Relaxed surfaces of Fe12CoGe3 (Pm-3m)

Miller indices refer to the conventional cell with roughly a = 5.7 Å. A slab's termination, or an adsorbate's site, needn't be the most stable one. Unless it was free, the lattice is the bulk crystal's, which may come from another functional.

A (100) slab (2 Co, 24 Fe and 6 Ge atoms, net moment 68.6 μB), relaxed in r2SCAN with the first 16 atoms held:
32
Lattice="5.7687 0 0 0 5.7687 0 0 0 24.2215" pbc="T T F"
Fe 1.428 1.428 9.927
Fe 4.34 1.428 9.927
Fe 1.428 4.34 9.927
Fe 4.34 4.34 9.927
Fe 0 0 11.383
Ge 2.884 0 11.383
Ge 0 2.884 11.383
Co 2.884 2.884 11.383
Fe 1.428 1.428 12.839
Fe 4.34 1.428 12.839
Fe 1.428 4.34 12.839
Fe 4.34 4.34 12.839
Fe 0 0 14.267
Fe 2.884 0 14.267
Fe 0 2.884 14.267
Ge 2.884 2.884 14.267
Fe 1.288 1.288 7.041
Fe 4.481 1.288 7.041
Fe 1.288 4.481 7.041
Fe 4.481 4.481 7.041
Ge 2.884 2.884 8.342
Fe 2.884 0 8.497
Fe 0 2.884 8.497
Fe 0 0 8.569
Fe 1.427 1.427 15.715
Fe 4.342 1.427 15.715
Fe 1.427 4.342 15.715
Fe 4.342 4.342 15.715
Fe 0 0 17.034
Co 2.884 2.884 17.018
Ge 2.884 0 17.135
Ge 0 2.884 17.135

A (110) slab (3 Co, 36 Fe and 9 Ge atoms, net moment 101.8 μB), relaxed in r2SCAN with the first 16 atoms held:
48
Lattice="5.7687 0 0 0 8.1582 0 0 0 24.3571" pbc="T T F"
Ge 0 0 11.149
Co 2.884 0 11.149
Fe 1.428 2.059 11.149
Fe 4.34 2.059 11.149
Fe 0 4.079 11.149
Fe 2.884 4.079 11.149
Fe 1.428 6.099 11.149
Fe 4.34 6.099 11.149
Fe 1.428 0 13.208
Fe 4.34 0 13.208
Fe 0 2.04 13.189
Ge 2.884 2.04 13.189
Fe 1.428 4.079 13.169
Fe 4.34 4.079 13.169
Fe 0 6.119 13.189
Ge 2.884 6.119 13.189
Ge 0 4.079 6.872
Fe 1.443 2.048 7.023
Fe 4.326 2.048 7.023
Fe 1.443 6.11 7.023
Fe 4.326 6.11 7.023
Fe 0 0 7.126
Fe 2.884 0 7.227
Co 2.884 4.079 7.242
Fe 1.418 0 9.099
Fe 4.351 0 9.099
Fe 0 2.047 9.1
Ge 2.884 2.056 9.111
Fe 1.394 4.079 9.1
Fe 4.375 4.079 9.1
Fe 0 6.111 9.1
Ge 2.884 6.102 9.111
Fe 0 0 15.21
Fe 2.884 0 15.204
Ge 0 4.079 15.208
Co 2.884 4.079 15.151
Fe 1.445 2.021 15.261
Fe 4.324 2.021 15.261
Fe 1.445 6.137 15.261
Fe 4.324 6.137 15.261
Fe 1.371 0 17.208
Fe 4.398 0 17.208
Fe 0 2.108 17.215
Fe 1.514 4.079 17.199
Fe 4.255 4.079 17.199
Fe 0 6.05 17.215
Ge 2.884 1.991 17.468
Ge 2.884 6.168 17.468

A (211) slab (5 Co, 60 Fe and 15 Ge atoms, net moment 170.4 μB), relaxed in r2SCAN with the first 24 atoms held:
80
Lattice="8.1582 0 0 0 9.9917 0 0 0 25.893" pbc="T T F"
Fe 0 5.836 11.735
Fe 0 0.825 11.78
Fe 4.079 0.856 11.758
Ge 0 3.331 11.758
Fe 4.079 3.331 11.758
Fe 4.079 5.805 11.758
Fe 0 8.326 11.758
Co 4.079 8.326 11.758
Fe 2.04 1.665 12.935
Fe 6.119 1.665 12.935
Fe 2.059 4.155 12.924
Fe 6.099 4.155 12.924
Ge 2.04 6.661 12.935
Ge 6.119 6.661 12.935
Fe 2.02 9.167 12.946
Fe 6.138 9.167 12.946
Fe 0 0 14.113
Ge 4.079 0 14.113
Fe 0 2.474 14.113
Fe 4.079 2.506 14.09
Co 0 4.996 14.113
Fe 4.079 4.996 14.113
Fe 0 7.517 14.113
Fe 4.079 7.486 14.135
Fe 0 7.555 7.326
Ge 2.11 3.227 8.231
Ge 6.048 3.227 8.231
Fe 1.942 0.735 8.283
Fe 6.216 0.735 8.283
Fe 1.864 5.724 8.303
Fe 6.294 5.724 8.303
Fe 2.132 8.244 8.347
Fe 6.026 8.244 8.347
Ge 4.079 6.734 9.079
Fe 0 9.242 9.169
Fe 4.079 1.763 9.321
Fe 0 4.212 9.305
Fe 4.079 4.267 9.383
Fe 4.079 9.293 9.398
Co 0 1.725 9.47
Fe 0 6.678 9.471
Fe 2.082 2.485 10.614
Fe 6.076 2.485 10.614
Fe 2.021 4.967 10.606
Fe 6.137 4.967 10.606
Fe 2.079 7.448 10.567
Fe 6.079 7.448 10.567
Ge 2.008 9.952 10.63
Ge 6.15 9.952 10.63
Fe 2.026 0.795 15.336
Fe 6.132 0.795 15.336
Ge 2.049 3.3 15.308
Ge 6.109 3.3 15.308
Fe 2.053 5.819 15.307
Fe 6.106 5.819 15.307
Fe 2.046 8.315 15.283
Fe 6.112 8.315 15.283
Fe 0 1.735 16.393
Fe 4.079 4.175 16.416
Fe 4.079 6.629 16.435
Ge 0 6.726 16.433
Fe 0 9.241 16.439
Co 4.079 1.636 16.517
Fe 0 4.192 16.483
Fe 4.079 9.124 16.477
Fe 2.029 4.928 17.62
Fe 6.129 4.928 17.62
Fe 1.993 2.401 17.735
Fe 6.165 2.401 17.735
Fe 2.049 7.379 17.715
Fe 6.109 7.379 17.715
Ge 2.123 9.882 17.823
Ge 6.036 9.882 17.823
Co 0 8.345 18.536
Fe 0 0.885 18.594
Fe 0 3.412 18.683
Ge 4.079 3.351 18.709
Fe 4.079 5.901 18.715
Fe 4.079 8.294 18.67
Fe 0 5.938 18.836

A (210) slab (4 Co, 48 Fe and 12 Ge atoms, net moment 137 μB), relaxed in r2SCAN with the first 28 atoms held:
64
Lattice="5.7687 0 0 0 12.8992 0 0 0 24.4349" pbc="T T F"
Ge 0 1.29 10.276
Co 2.884 1.29 10.276
Fe 0 7.74 10.276
Ge 2.884 7.74 10.276
Fe 1.428 3.243 10.928
Fe 4.34 3.243 10.928
Fe 1.428 9.681 10.903
Fe 4.34 9.681 10.903
Fe 0 5.16 11.566
Fe 2.884 5.16 11.566
Fe 0 11.609 11.566
Ge 2.884 11.609 11.566
Fe 1.428 0.639 12.23
Fe 4.34 0.639 12.23
Fe 1.428 7.076 12.205
Fe 4.34 7.076 12.205
Fe 0 2.58 12.856
Ge 2.884 2.58 12.856
Ge 0 9.029 12.856
Co 2.884 9.029 12.856
Fe 1.428 4.521 13.483
Fe 4.34 4.521 13.483
Fe 1.428 10.983 13.507
Fe 4.34 10.983 13.507
Fe 0 0 14.146
Fe 2.884 0 14.146
Fe 0 6.45 14.146
Ge 2.884 6.45 14.146
Fe 1.368 10.766 7.178
Fe 4.401 10.766 7.178
Ge 2.884 12.789 7.452
Fe 0 12.829 7.741
Ge 0 6.493 7.764
Co 2.884 6.497 7.872
Fe 1.446 8.454 8.245
Fe 4.322 8.454 8.245
Fe 1.504 1.84 8.358
Fe 4.264 1.84 8.358
Ge 2.884 3.902 8.8
Fe 0 3.817 8.997
Fe 0 10.31 9.046
Fe 2.884 10.316 9.041
Fe 1.434 5.78 9.648
Fe 4.335 5.78 9.648
Fe 1.446 12.263 9.597
Fe 4.323 12.263 9.597
Fe 1.407 1.933 14.783
Fe 4.362 1.933 14.783
Fe 1.433 8.398 14.791
Fe 4.336 8.398 14.791
Co 2.884 3.868 15.338
Fe 0 10.338 15.393
Ge 0 3.869 15.542
Ge 2.884 10.406 15.457
Fe 1.448 5.813 16.109
Fe 4.321 5.813 16.109
Fe 1.368 12.27 16.136
Fe 4.401 12.27 16.136
Fe 0 1.318 16.61
Ge 2.884 1.293 16.647
Fe 2.884 7.845 16.581
Fe 0 7.77 16.666
Fe 1.313 9.729 17.316
Fe 4.456 9.729 17.316

A (210) slab (4 Co, 48 Fe and 12 Ge atoms, net moment 136.8 μB), relaxed in r2SCAN with the first 24 atoms held:
64
Lattice="5.7687 0 0 0 12.8992 0 0 0 23.8205" pbc="T T F"
Fe 1.428 4.496 10.289
Fe 4.34 4.496 10.289
Fe 1.428 10.958 10.313
Fe 4.34 10.958 10.313
Fe 0 0 10.94
Ge 2.884 0 10.94
Ge 0 6.45 10.94
Co 2.884 6.45 10.94
Fe 1.428 1.941 11.566
Fe 4.34 1.941 11.566
Fe 1.428 8.403 11.591
Fe 4.34 8.403 11.591
Fe 0 3.87 12.23
Ge 2.884 3.87 12.23
Fe 0 10.319 12.23
Fe 2.884 10.319 12.23
Fe 1.428 5.799 12.893
Fe 4.34 5.799 12.893
Fe 1.428 12.236 12.869
Fe 4.34 12.236 12.869
Ge 0 1.29 13.52
Co 2.884 1.29 13.52
Fe 0 7.74 13.52
Ge 2.884 7.74 13.52
Fe 0 1.293 7.227
Ge 2.884 1.295 7.19
Fe 0 7.795 7.244
Fe 2.884 7.793 7.239
Fe 1.449 9.706 7.746
Fe 4.32 9.706 7.746
Fe 1.381 3.208 7.781
Fe 4.388 3.208 7.781
Ge 2.884 5.168 8.192
Ge 0 11.649 8.261
Fe 0 5.186 8.421
Co 2.884 11.649 8.457
Fe 1.406 0.652 9.035
Fe 4.363 0.652 9.035
Fe 1.451 7.103 8.996
Fe 4.317 7.103 8.996
Fe 0 2.582 9.687
Fe 2.884 2.567 9.683
Fe 0 9.038 9.689
Ge 2.884 9.036 9.706
Fe 1.446 3.22 14.206
Fe 4.323 3.22 14.206
Fe 1.406 9.682 14.16
Fe 4.363 9.682 14.16
Fe 0 11.673 14.738
Fe 0 5.199 14.76
Fe 2.884 5.2 14.758
Ge 2.884 11.662 14.771
Fe 1.451 0.65 15.584
Fe 4.318 0.65 15.584
Fe 1.447 7.083 15.573
Fe 4.322 7.083 15.573
Co 2.884 9.196 15.959
Fe 0 2.666 16.052
Ge 2.884 2.64 16.323
Ge 0 9.021 16.257
Fe 1.387 4.703 16.603
Fe 4.381 4.703 16.603
Fe 1.348 11.11 16.634
Fe 4.421 11.11 16.634

A (211) slab (5 Co, 60 Fe and 15 Ge atoms, net moment 169.6 μB), relaxed in r2SCAN with the first 32 atoms held:
80
Lattice="8.1582 0 0 0 9.9917 0 0 0 24.7713" pbc="T T F"
Fe 2.04 1.665 10.625
Fe 6.119 1.665 10.625
Fe 2.02 4.155 10.614
Fe 6.138 4.155 10.614
Ge 2.04 6.661 10.625
Ge 6.119 6.661 10.625
Fe 2.059 9.167 10.636
Fe 6.099 9.167 10.636
Ge 0 0 11.802
Fe 4.079 0 11.802
Fe 0 2.506 11.78
Fe 4.079 2.474 11.802
Fe 0 4.996 11.802
Co 4.079 4.996 11.802
Fe 0 7.486 11.825
Fe 4.079 7.517 11.802
Fe 2.059 0.825 12.969
Fe 6.099 0.825 12.969
Ge 2.04 3.331 12.98
Ge 6.119 3.331 12.98
Fe 2.02 5.836 12.991
Fe 6.138 5.836 12.991
Fe 2.04 8.326 12.98
Fe 6.119 8.326 12.98
Fe 4.079 9.167 14.135
Co 0 1.665 14.158
Fe 4.079 1.665 14.158
Fe 0 4.187 14.158
Fe 4.079 4.155 14.18
Fe 0 6.661 14.158
Ge 4.079 6.661 14.158
Fe 0 9.135 14.158
Fe 4.079 4.063 7.108
Ge 0 6.547 7.072
Fe 0 1.647 7.161
Ge 2.03 0.279 7.344
Ge 6.128 0.279 7.344
Co 4.079 1.658 7.345
Fe 0 4.11 7.255
Fe 4.079 6.592 7.257
Fe 0 8.966 7.355
Fe 4.079 9.039 7.404
Fe 2.006 2.625 8.184
Fe 6.152 2.625 8.184
Fe 2.025 7.754 8.219
Fe 6.133 7.754 8.219
Fe 2.037 5.103 8.284
Fe 6.122 5.103 8.284
Fe 0 0.765 9.337
Fe 4.079 0.666 9.426
Fe 4.079 5.763 9.427
Ge 4.079 3.214 9.48
Fe 0 3.328 9.481
Fe 0 5.816 9.475
Fe 4.079 8.198 9.575
Co 0 8.271 9.595
Ge 2.047 0.05 15.262
Ge 6.111 0.05 15.262
Fe 2.068 5.04 15.274
Fe 6.09 5.04 15.274
Fe 1.998 7.51 15.298
Fe 6.16 7.51 15.298
Fe 2.001 2.561 15.393
Fe 6.157 2.561 15.393
Fe 4.079 3.303 16.493
Fe 0 5.707 16.522
Co 4.079 8.286 16.459
Fe 0 0.708 16.579
Fe 4.079 0.804 16.595
Fe 4.079 5.763 16.614
Fe 0 8.228 16.551
Ge 0 3.199 16.92
Fe 2.127 4.364 17.541
Fe 6.031 4.364 17.541
Fe 2.049 1.712 17.598
Fe 6.109 1.712 17.598
Fe 2.11 9.241 17.57
Fe 6.048 9.241 17.57
Ge 1.97 6.807 17.716
Ge 6.188 6.807 17.716

A (111) slab (4 Co, 48 Fe and 12 Ge atoms, net moment 134.6 μB), relaxed in r2SCAN with the first 20 atoms held:
64
Lattice="8.1582 0 0 4.0791 7.0652 0 0 0 27.4306" pbc="T T F"
Fe 2.02 1.166 12.05
Fe 6.138 1.166 12.05
Fe 4.079 4.732 12.05
Fe 8.158 4.71 12.082
Co 4.079 2.355 12.891
Fe 8.158 2.355 12.891
Fe 6.119 5.888 12.891
Fe 10.198 5.888 12.891
Fe 0 0 13.7
Fe 6.138 3.544 13.731
Fe 10.178 3.544 13.731
Fe 8.158 7.043 13.731
Ge 2.04 1.178 14.556
Ge 6.119 1.178 14.556
Ge 4.079 4.71 14.556
Fe 8.158 4.71 14.556
Fe 4.079 2.355 15.412
Fe 8.158 2.377 15.381
Fe 6.138 5.876 15.381
Fe 10.178 5.876 15.381
Fe 2.069 1.195 7.295
Fe 6.089 1.195 7.295
Fe 4.079 4.676 7.295
Ge 8.158 2.457 7.827
Ge 6.207 5.837 7.827
Ge 10.11 5.837 7.827
Fe 4.079 2.355 8.008
Fe 0 0 8.642
Fe 4.079 0.048 8.617
Fe 2.081 3.509 8.617
Fe 6.077 3.509 8.617
Co 8.158 4.71 9.454
Fe 2.046 1.181 9.632
Fe 6.112 1.181 9.632
Fe 4.079 4.702 9.632
Fe 8.158 2.334 10.384
Fe 4.079 2.355 10.417
Fe 6.1 5.898 10.384
Fe 10.216 5.898 10.384
Fe 0 0 11.209
Ge 6.133 3.541 11.192
Ge 10.183 3.541 11.192
Ge 8.158 7.048 11.192
Co 0 0 16.034
Fe 4.079 0.013 16.195
Fe 2.051 3.526 16.195
Fe 6.108 3.526 16.195
Fe 8.158 4.71 17.008
Fe 2.001 1.155 17.063
Fe 6.157 1.155 17.063
Fe 4.079 4.754 17.063
Fe 4.079 2.355 17.789
Ge 8.158 2.421 18.185
Ge 6.175 5.855 18.185
Ge 10.141 5.855 18.185
Fe 0 0 18.305
Fe 4.079 0.102 18.709
Fe 2.128 3.482 18.709
Fe 6.03 3.482 18.709
Co 8.158 4.71 19.278
Fe 1.968 1.136 19.406
Fe 6.19 1.136 19.406
Fe 4.079 4.792 19.406
Fe 4.079 2.355 20.094

A (111) slab (4 Co, 48 Fe and 12 Ge atoms, net moment 135.1 μB), relaxed in r2SCAN with the first 24 atoms held:
64
Lattice="8.1582 0 0 4.0791 7.0652 0 0 0 28.2712" pbc="T T F"
Fe 0 0 12.018
Fe 6.138 3.544 12.05
Fe 10.178 3.544 12.05
Fe 8.158 7.043 12.05
Ge 2.04 1.178 12.875
Ge 6.119 1.178 12.875
Ge 4.079 4.71 12.875
Fe 8.158 4.71 12.875
Fe 4.079 2.355 13.731
Fe 8.158 2.377 13.7
Fe 6.138 5.876 13.7
Fe 10.178 5.876 13.7
Co 0 0 14.54
Fe 4.079 0 14.54
Fe 2.04 3.533 14.54
Fe 6.119 3.533 14.54
Fe 8.158 4.71 15.349
Fe 2.059 1.189 15.381
Fe 6.099 1.189 15.381
Fe 4.079 4.688 15.381
Fe 4.079 2.355 16.205
Ge 8.158 2.355 16.205
Ge 6.119 5.888 16.205
Ge 10.198 5.888 16.205
Fe 0 0 7.327
Fe 2.109 1.218 8.045
Fe 6.049 1.218 8.045
Fe 4.079 4.629 8.045
Fe 8.158 2.243 8.737
Fe 6.021 5.944 8.737
Fe 10.295 5.944 8.737
Fe 4.079 2.355 9.089
Ge 6.174 3.565 9.372
Ge 10.142 3.565 9.372
Ge 8.158 7.001 9.372
Fe 0 0 9.638
Fe 8.158 4.71 10.291
Fe 2.059 1.189 10.383
Fe 6.099 1.189 10.383
Fe 4.079 4.688 10.383
Fe 8.158 2.364 11.222
Fe 6.126 5.883 11.222
Fe 10.19 5.883 11.222
Co 4.079 2.355 11.373
Fe 0 0 17.004
Fe 4.079 0.008 17.075
Fe 2.046 3.529 17.075
Fe 6.112 3.529 17.075
Fe 2.019 1.165 17.805
Fe 6.14 1.165 17.805
Fe 4.079 4.734 17.805
Co 8.158 4.71 17.99
Fe 4.079 2.355 18.6
Fe 8.158 2.335 18.827
Fe 6.101 5.898 18.827
Fe 10.215 5.898 18.827
Fe 0 0 19.353
Ge 6.163 3.558 19.697
Ge 10.153 3.558 19.697
Ge 8.158 7.014 19.697
Fe 1.961 1.132 20.19
Fe 6.197 1.132 20.19
Fe 4.079 4.801 20.19
Co 4.079 2.355 20.799

A (110) slab (3 Co, 36 Fe and 9 Ge atoms, net moment 91.1 μB), relaxed in RPBE with the first 24 atoms held:
48
Lattice="5.7999 0 0 0 8.2024 0 0 0 24.4084" pbc="T T F"
Ge 2.9 2.085 5.623
Ge 2.9 6.118 5.623
Fe 1.517 0 5.907
Fe 4.283 0 5.907
Fe 0 2.023 5.872
Fe 1.413 4.101 5.89
Fe 4.387 4.101 5.89
Fe 0 6.18 5.872
Fe 1.455 2.067 7.841
Fe 4.344 2.067 7.841
Fe 1.455 6.136 7.841
Fe 4.344 6.136 7.841
Ge 0 0 7.906
Fe 0 4.101 7.892
Fe 2.9 4.101 7.907
Co 2.9 0 7.962
Fe 0 2.051 9.937
Ge 2.9 2.051 9.937
Fe 1.439 4.101 9.921
Fe 4.361 4.101 9.921
Fe 0 6.152 9.937
Ge 2.9 6.152 9.937
Fe 1.439 0 9.952
Fe 4.361 0 9.952
Fe 0 0 11.992
Fe 2.9 0 12.003
Fe 1.438 2.031 11.984
Fe 4.362 2.031 11.984
Ge 0 4.101 11.987
Co 2.9 4.101 12.011
Fe 1.438 6.171 11.984
Fe 4.362 6.171 11.984
Ge 2.9 2.05 14.027
Fe 0 2.052 14.036
Fe 0 6.15 14.036
Ge 2.9 6.153 14.027
Fe 1.402 0 14.072
Fe 4.398 0 14.072
Fe 1.428 4.101 14.065
Fe 4.372 4.101 14.065
Co 2.9 0 15.964
Fe 2.9 4.101 15.991
Fe 1.429 2.047 16.091
Fe 4.371 2.047 16.091
Fe 0 4.101 16.069
Fe 1.429 6.155 16.091
Fe 4.371 6.155 16.091
Ge 0 0 16.363

A (110) slab (3 Co, 36 Fe and 9 Ge atoms, net moment 91.2 μB), relaxed in RPBE with the first 24 atoms held:
48
Lattice="5.7999 0 0 0 8.2024 0 0 0 24.4084" pbc="T T F"
Ge 0 0 5.562
Fe 1.43 2.048 5.815
Fe 4.37 2.048 5.815
Fe 0 4.101 5.844
Fe 1.43 6.154 5.815
Fe 4.37 6.154 5.815
Fe 2.9 4.101 5.923
Co 2.9 0 5.957
Fe 1.402 0 7.847
Fe 4.398 0 7.847
Fe 1.43 4.101 7.849
Fe 4.37 4.101 7.849
Ge 2.9 2.05 7.88
Fe 0 2.052 7.872
Fe 0 6.15 7.872
Ge 2.9 6.153 7.88
Fe 0 0 9.921
Fe 2.9 0 9.921
Fe 1.439 2.035 9.921
Fe 4.361 2.035 9.921
Ge 0 4.101 9.921
Co 2.9 4.101 9.921
Fe 1.439 6.167 9.921
Fe 4.361 6.167 9.921
Fe 1.426 0 11.92
Fe 4.374 0 11.92
Fe 0 2.054 11.987
Ge 2.9 2.054 12.005
Fe 1.437 4.101 11.994
Fe 4.363 4.101 11.994
Fe 0 6.149 11.987
Ge 2.9 6.148 12.005
Co 2.9 0 13.911
Ge 0 0 13.979
Fe 0 4.101 14.03
Fe 2.9 4.101 14.017
Fe 1.452 2.066 14.085
Fe 4.348 2.066 14.085
Fe 1.452 6.136 14.085
Fe 4.348 6.136 14.085
Fe 1.524 0 15.974
Fe 4.276 0 15.974
Fe 1.411 4.101 16.035
Fe 4.389 4.101 16.035
Fe 0 2.023 16.055
Fe 0 6.18 16.055
Ge 2.9 2.087 16.3
Ge 2.9 6.115 16.3

A (110) slab with O added as an adsorbate (6 Co, 72 Fe, 18 Ge and 1 O atoms, net moment 181 μB), relaxed in RPBE with the first 48 atoms held:
97
Lattice="5.7999 8.2024 0 -5.7999 8.2024 0 0 0 24.4084" pbc="T T F"
Ge -2.9 6.118 5.623
Ge 2.9 6.118 5.623
Ge -2.9 10.287 5.623
Ge 2.9 10.287 5.623
Fe 0 2.023 5.872
Fe -1.413 4.101 5.89
Fe 1.413 4.101 5.89
Fe 0 6.18 5.872
Fe -4.283 8.202 5.907
Fe -1.517 8.202 5.907
Fe 1.517 8.202 5.907
Fe 4.283 8.202 5.907
Fe 0 10.225 5.872
Fe -1.413 12.304 5.89
Fe 1.413 12.304 5.89
Fe 0 14.382 5.872
Fe -1.455 2.067 7.841
Fe 1.455 2.067 7.841
Fe -1.455 6.136 7.841
Fe 1.455 6.136 7.841
Fe -1.455 10.269 7.841
Fe 1.455 10.269 7.841
Fe -1.455 14.338 7.841
Fe 1.455 14.338 7.841
Ge 0 0 7.906
Fe -2.9 4.101 7.907
Fe 0 4.101 7.892
Fe 2.9 4.101 7.907
Ge 0 8.202 7.906
Fe 0 12.304 7.892
Co -2.9 8.202 7.962
Co 2.9 8.202 7.962
Fe 0 2.051 9.937
Fe -1.439 4.101 9.921
Fe 1.439 4.101 9.921
Ge -2.9 6.152 9.937
Fe 0 6.152 9.937
Ge 2.9 6.152 9.937
Ge -2.9 10.253 9.937
Fe 0 10.253 9.937
Ge 2.9 10.253 9.937
Fe -1.439 12.304 9.921
Fe 1.439 12.304 9.921
Fe 0 14.354 9.937
Fe -4.361 8.202 9.952
Fe -1.439 8.202 9.952
Fe 1.439 8.202 9.952
Fe 4.361 8.202 9.952
Fe 1.422 2.025 11.974
Ge -0.005 4.097 11.995
Co 2.878 4.106 12.016
Fe -1.434 6.163 11.962
Fe 1.436 6.17 11.987
Fe -2.899 8.199 11.98
Fe -0.005 8.197 11.974
Fe 2.902 8.19 12.016
Fe -1.439 10.241 11.955
Fe 1.451 10.222 11.988
Fe 4.356 10.225 12.007
Ge 0.018 12.295 11.994
Co 2.889 12.288 12.027
Fe -1.438 14.361 12.004
Fe 1.431 14.368 11.973
Fe -0.006 16.394 11.994
Ge -2.888 6.119 13.976
Fe -0.025 6.107 14.029
Ge 2.876 6.145 14.041
Fe -4.358 8.185 14.029
Fe -1.407 8.185 14.035
Ge -2.891 10.259 13.971
Fe -0.031 10.255 13.996
Fe 0.023 14.336 14.048
Fe 0.014 2.015 14.054
Fe -1.439 4.051 14.076
Fe 1.412 4.084 14.083
Fe 1.35 8.183 14.051
Fe 4.418 8.178 14.12
Ge 2.91 10.203 14.07
Fe -1.429 12.315 14.053
Fe 1.451 12.269 14.117
Co -2.874 8.134 15.936
Co 2.811 8.149 15.939
Fe 2.896 4.114 15.985
Fe 1.326 10.169 16.045
Fe -0.008 4.004 16.136
Fe -1.463 6.088 16.063
Fe 1.378 6.106 16.103
Fe -4.275 10.214 16.061
Fe -1.455 10.227 16.053
Fe 2.908 12.13 16.131
Fe -0.027 12.273 16.069
Fe 1.52 14.209 16.063
Fe -1.429 14.373 16.105
Fe 4.42 10.018 16.209
Ge -5.601 8.086 16.317
Ge -0.092 8.134 16.362
O -1.444 3.422 17.249

A (110) slab with O added as an adsorbate (6 Co, 72 Fe, 18 Ge and 1 O atoms, net moment 181.4 μB), relaxed in RPBE with the first 48 atoms held:
97
Lattice="5.7999 8.2024 0 -5.7999 8.2024 0 0 0 24.4084" pbc="T T F"
Ge 0 0 5.562
Ge 0 8.202 5.562
Fe -1.43 2.048 5.815
Fe 1.43 2.048 5.815
Fe 0 4.101 5.844
Fe -1.43 6.154 5.815
Fe 1.43 6.154 5.815
Fe -1.43 10.25 5.815
Fe 1.43 10.25 5.815
Fe 0 12.304 5.844
Fe -1.43 14.357 5.815
Fe 1.43 14.357 5.815
Fe -2.9 4.101 5.923
Fe 2.9 4.101 5.923
Co -2.9 8.202 5.957
Co 2.9 8.202 5.957
Fe -1.43 4.101 7.849
Fe 1.43 4.101 7.849
Fe -4.398 8.202 7.847
Fe -1.402 8.202 7.847
Fe 1.402 8.202 7.847
Fe 4.398 8.202 7.847
Fe -1.43 12.304 7.849
Fe 1.43 12.304 7.849
Fe 0 2.052 7.872
Ge -2.9 6.153 7.88
Fe 0 6.15 7.872
Ge 2.9 6.153 7.88
Ge -2.9 10.252 7.88
Fe 0 10.255 7.872
Ge 2.9 10.252 7.88
Fe 0 14.353 7.872
Fe 0 0 9.921
Fe -1.439 2.035 9.921
Fe 1.439 2.035 9.921
Co -2.9 4.101 9.921
Ge 0 4.101 9.921
Co 2.9 4.101 9.921
Fe -4.361 6.167 9.921
Fe -1.439 6.167 9.921
Fe 1.439 6.167 9.921
Fe 4.361 6.167 9.921
Fe -2.9 8.202 9.921
Fe 0 8.202 9.921
Fe 2.9 8.202 9.921
Fe -1.439 10.238 9.921
Fe 1.439 10.238 9.921
Ge 0 12.304 9.921
Fe -4.346 8.202 11.917
Fe -1.432 8.202 11.886
Fe 1.432 8.202 11.886
Fe 4.346 8.202 11.917
Fe 0 2.037 11.997
Fe -1.433 4.088 12
Fe 1.433 4.088 12
Ge -2.897 6.142 12.018
Fe 0 6.135 11.973
Ge 2.897 6.142 12.018
Ge -2.897 10.263 12.018
Fe 0 10.27 11.973
Ge 2.897 10.263 12.018
Fe -1.433 12.317 12
Fe 1.433 12.317 12
Fe 0 14.368 11.997
Ge 0 0 13.916
Co -2.837 8.202 13.916
Ge 0 8.202 13.897
Co 2.837 8.202 13.916
Fe 0 4.043 14.046
Fe -2.9 4.101 14.028
Fe 2.9 4.101 14.028
Fe 0 12.361 14.046
Fe -1.419 6.109 14.065
Fe 1.419 6.109 14.065
Fe -4.329 6.177 14.14
Fe 4.329 6.177 14.14
Fe -4.329 10.227 14.14
Fe 4.329 10.227 14.14
Fe -1.419 10.295 14.065
Fe 1.419 10.295 14.065
Fe 0 6.08 16.045
Fe -4.05 8.202 16.037
Fe -1.39 8.202 15.954
Fe 1.39 8.202 15.954
Fe 4.051 8.202 16.038
Fe 0 10.325 16.045
Fe 0 1.933 16.134
Fe -1.403 3.995 16.056
Fe 1.403 3.995 16.056
Fe -1.403 12.41 16.056
Fe 1.403 12.41 16.056
Fe 0 14.472 16.134
Ge -2.722 6.089 16.316
Ge 2.722 6.089 16.316
Ge -2.722 10.316 16.316
Ge 2.722 10.316 16.316
O 0 0 16.927
